Relaxed surfaces of Mo4Co2C (Fd-3m)

Miller indices refer to the conventional cell with roughly a = 11.3 Å. A slab's termination, or an adsorbate's site, needn't be the most stable one. Unless it was free, the lattice is the bulk crystal's, which may come from another functional.

A (111) slab (8 C, 16 Co and 32 Mo atoms, net moment 10.4 μB), relaxed in RPBE with the first 28 atoms held:
56
Lattice="8.0152 0 0 -4.0076 6.9414 0 0 0 26.1547" pbc="T T F"
Co 0.706 2.721 5.988
Co 3.302 2.721 5.988
Co 2.004 4.969 5.988
Mo 4.414 0.235 6.359
Mo 7.609 0.235 6.359
Mo 6.011 3.001 6.359
Co -2.004 5.784 6.6
C 6.011 1.157 7.27
Mo 2.004 1.184 7.364
Mo 0.024 4.614 7.364
Mo 3.984 4.614 7.364
Co 2.004 3.471 8.141
Mo -0.527 2.01 8.612
Mo 4.534 2.01 8.612
Mo 2.004 6.392 8.612
Co -2.004 4.284 8.736
Co -3.303 6.535 8.736
Co -0.705 6.535 8.736
Mo 2.004 1.733 10.249
Mo 0.499 4.34 10.249
Mo 3.509 4.34 10.249
C 0 2.314 10.66
C 4.008 2.314 10.66
Mo -2.004 5.784 10.66
C 2.004 5.784 10.66
Mo 4.506 0.288 11.07
Mo 7.516 0.288 11.07
Mo 6.011 2.895 11.07
Co 2.004 0.336 12.592
Co -0.711 5.038 12.592
Co 4.718 5.038 12.592
Mo 0.501 2.603 12.702
Mo 3.507 2.603 12.702
Mo 2.004 5.206 12.702
Co 6.011 1.157 13.139
Mo 4.025 0.01 13.908
Mo 7.998 0.01 13.908
C 2.004 3.471 13.936
Mo 6.011 3.45 13.908
Co -2.004 5.784 14.714
Mo 2.004 1.757 15.164
Mo 0.519 4.328 15.164
Mo 3.488 4.328 15.164
Co -0.763 1.873 15.346
Co 4.771 1.873 15.346
Co 2.004 6.666 15.346
Mo -2.004 4.083 16.733
Mo -3.478 6.635 16.733
Mo -0.53 6.635 16.733
Mo 6.011 1.157 17.322
Mo 0.559 2.636 17.332
Mo 3.449 2.636 17.332
Mo 2.004 5.139 17.332
C 2.004 1.07 17.36
C -0.075 4.671 17.36
C 4.083 4.671 17.36

A (111) slab with H added as an adsorbate (8 C, 16 Co, 1 H and 32 Mo atoms, net moment 9.6 μB), relaxed in RPBE with the first 28 atoms held:
57
Lattice="8.0152 0 0 -4.0076 6.9414 0 0 0 26.1547" pbc="T T F"
C 2.004 1.071 6.287
Mo 6.011 1.157 6.328
Mo 0.56 2.637 6.314
Mo 3.448 2.637 6.314
C -0.074 4.67 6.287
C 4.082 4.67 6.287
Mo 2.004 5.138 6.314
Mo -2.004 4.083 6.912
Mo -3.477 6.635 6.912
Mo -0.53 6.635 6.912
Co -0.763 1.873 8.304
Co 4.77 1.873 8.304
Co 2.004 6.665 8.304
Mo 2.004 1.76 8.485
Mo 0.522 4.326 8.485
Mo 3.486 4.326 8.485
Co -2.004 5.784 8.927
Mo 0 0 9.723
Mo 4.008 0 9.723
Mo -2.004 3.471 9.723
C 2.004 3.471 9.723
Co 6.011 1.157 10.493
Mo 0.499 2.602 10.948
Mo 3.509 2.602 10.948
Mo 2.004 5.209 10.948
Co 2.004 0.34 11.07
Co -0.707 5.036 11.07
Co 4.715 5.036 11.07
Mo 4.521 0.296 12.587
Mo 7.502 0.296 12.586
Mo 6.011 2.878 12.586
C 0 2.314 12.994
C 4.01 2.312 13.003
Mo -2.005 5.784 12.968
C 2.004 5.787 13.003
Mo 2.004 1.745 13.394
Mo 0.509 4.333 13.394
Mo 3.5 4.334 13.394
Co -2.002 4.289 14.911
Co -3.298 6.534 14.911
Co -0.71 6.532 14.898
Mo -0.525 2.011 15.034
Mo 4.528 2.016 15.05
Mo 2.006 6.384 15.05
Co 1.991 3.463 15.513
Mo 2.014 1.174 16.283
Mo 0.02 4.628 16.283
Mo 3.985 4.614 16.261
C 6.003 1.152 16.367
Co -2.017 5.777 17.062
Mo 4.406 0.23 17.291
Mo 7.616 0.288 17.302
Mo 6.061 2.981 17.302
Co 3.327 2.731 17.633
Co 2.025 4.986 17.633
Co 0.767 2.757 17.666
H -0.538 2.003 18.457

A (111) slab with H added as an adsorbate (8 C, 16 Co, 1 H and 32 Mo atoms, net moment 10.4 μB), relaxed in RPBE with the first 28 atoms held:
57
Lattice="8.0152 0 0 -4.0076 6.9414 0 0 0 26.1547" pbc="T T F"
Co 0.706 2.721 5.988
Co 3.302 2.721 5.988
Co 2.004 4.969 5.988
Mo 4.414 0.235 6.359
Mo 7.609 0.235 6.359
Mo 6.011 3.001 6.359
Co -2.004 5.784 6.6
C 6.011 1.157 7.27
Mo 2.004 1.184 7.364
Mo 0.024 4.614 7.364
Mo 3.984 4.614 7.364
Co 2.004 3.471 8.141
Mo -0.527 2.01 8.612
Mo 4.534 2.01 8.612
Mo 2.004 6.392 8.612
Co -2.004 4.284 8.736
Co -3.303 6.535 8.736
Co -0.705 6.535 8.736
Mo 2.004 1.733 10.249
Mo 0.499 4.34 10.249
Mo 3.509 4.34 10.249
C 0 2.314 10.66
C 4.008 2.314 10.66
Mo -2.004 5.784 10.66
C 2.004 5.784 10.66
Mo 4.506 0.288 11.07
Mo 7.516 0.288 11.07
Mo 6.011 2.895 11.07
Co 2 0.336 12.59
Co -0.713 5.035 12.59
Co 4.718 5.038 12.589
Mo 0.503 2.604 12.702
Mo 3.509 2.6 12.703
Mo 2.002 5.209 12.703
Co 6.007 1.155 13.143
Mo 4.018 0.006 13.914
Mo 7.993 0.012 13.913
Mo 6.011 3.446 13.913
C 2.006 3.472 13.934
Co -2.011 5.78 14.707
Mo 3.497 4.333 15.149
Mo 2 1.762 15.168
Mo 0.523 4.322 15.168
Co 4.759 1.871 15.347
Co 1.996 6.657 15.347
Co -0.77 1.869 15.356
Mo -2.004 4.093 16.722
Mo -3.469 6.63 16.722
Mo -0.533 6.634 16.726
Mo 6.023 1.164 17.348
Mo 3.444 2.631 17.319
C 4.073 4.665 17.342
Mo 1.997 5.138 17.319
C 2.008 1.066 17.352
Mo 0.539 2.625 17.386
C -0.077 4.676 17.352
H -0.727 1.894 18.572

A (111) slab with H added as an adsorbate (8 C, 16 Co, 1 H and 32 Mo atoms, net moment 10.2 μB), relaxed in RPBE with the first 28 atoms held:
57
Lattice="8.0152 0 0 -4.0076 6.9414 0 0 0 26.1547" pbc="T T F"
C 2.004 1.071 6.287
Mo 6.011 1.157 6.328
Mo 0.56 2.637 6.314
Mo 3.448 2.637 6.314
C -0.074 4.67 6.287
C 4.082 4.67 6.287
Mo 2.004 5.138 6.314
Mo -2.004 4.083 6.912
Mo -3.477 6.635 6.912
Mo -0.53 6.635 6.912
Co -0.763 1.873 8.304
Co 4.77 1.873 8.304
Co 2.004 6.665 8.304
Mo 2.004 1.76 8.485
Mo 0.522 4.326 8.485
Mo 3.486 4.326 8.485
Co -2.004 5.784 8.927
Mo 0 0 9.723
Mo 4.008 0 9.723
Mo -2.004 3.471 9.723
C 2.004 3.471 9.723
Co 6.011 1.157 10.493
Mo 0.499 2.602 10.948
Mo 3.509 2.602 10.948
Mo 2.004 5.209 10.948
Co 2.004 0.34 11.07
Co -0.707 5.036 11.07
Co 4.715 5.036 11.07
Mo 4.525 0.297 12.591
Mo 7.5 0.296 12.585
Mo 6.011 2.881 12.585
C -0.003 2.313 12.997
C 4.008 2.315 13
Mo -2.003 5.783 12.97
C 2.006 5.785 13.003
Mo 2.001 1.745 13.388
Mo 0.511 4.332 13.39
Mo 3.502 4.337 13.404
Co -2.017 4.289 14.916
Co -3.307 6.524 14.9
Co -0.71 6.525 14.906
Mo -0.528 2.007 15.04
Mo 4.525 2.018 15.043
Mo 2.012 6.378 15.054
Co 2.026 3.48 15.501
Mo 1.998 1.187 16.254
Mo 0.014 4.598 16.263
Mo 3.998 4.62 16.333
C 6.006 1.15 16.361
Co -1.966 5.819 17.07
Mo 4.427 0.231 17.283
Mo 7.629 0.263 17.303
Mo 6.044 2.966 17.289
Co 3.292 2.696 17.644
Co 1.963 4.964 17.644
Co 0.725 2.729 17.652
H 4.595 5.562 17.976

A (111) slab (8 C, 16 Co and 32 Mo atoms, net moment 10 μB), relaxed in RPBE with the first 28 atoms held:
56
Lattice="8.0152 0 0 -4.0076 6.9414 0 0 0 26.1547" pbc="T T F"
C 2.004 1.071 6.287
Mo 6.011 1.157 6.328
Mo 0.56 2.637 6.314
Mo 3.448 2.637 6.314
C -0.074 4.67 6.287
C 4.082 4.67 6.287
Mo 2.004 5.138 6.314
Mo -2.004 4.083 6.912
Mo -3.477 6.635 6.912
Mo -0.53 6.635 6.912
Co -0.763 1.873 8.304
Co 4.77 1.873 8.304
Co 2.004 6.665 8.304
Mo 2.004 1.76 8.485
Mo 0.522 4.326 8.485
Mo 3.486 4.326 8.485
Co -2.004 5.784 8.927
Mo 0 0 9.723
Mo 4.008 0 9.723
Mo -2.004 3.471 9.723
C 2.004 3.471 9.723
Co 6.011 1.157 10.493
Mo 0.499 2.602 10.948
Mo 3.509 2.602 10.948
Mo 2.004 5.209 10.948
Co 2.004 0.34 11.07
Co -0.707 5.036 11.07
Co 4.715 5.036 11.07
Mo 4.521 0.296 12.587
Mo 7.501 0.297 12.586
Mo 6.011 2.877 12.586
C -0.004 2.312 13.004
C 4.01 2.312 13.002
Mo -2.004 5.784 12.967
C 2.003 5.787 13.002
Mo 2.003 1.748 13.39
Mo 0.511 4.331 13.39
Mo 3.496 4.332 13.392
Co -2.005 4.289 14.904
Co -3.299 6.531 14.904
Co -0.71 6.532 14.903
Mo -0.528 2.009 15.052
Mo 4.533 2.011 15.05
Mo 2.004 6.391 15.05
Co 2.001 3.469 15.507
Mo 2.005 1.181 16.274
Mo 0.022 4.617 16.274
Mo 3.982 4.613 16.276
C 6.01 1.156 16.396
Co -2.006 5.783 17.046
Mo 4.405 0.229 17.291
Mo 7.616 0.226 17.292
Mo 6.007 3.012 17.292
Co 0.707 2.722 17.65
Co 3.296 2.721 17.658
Co 2.001 4.965 17.658
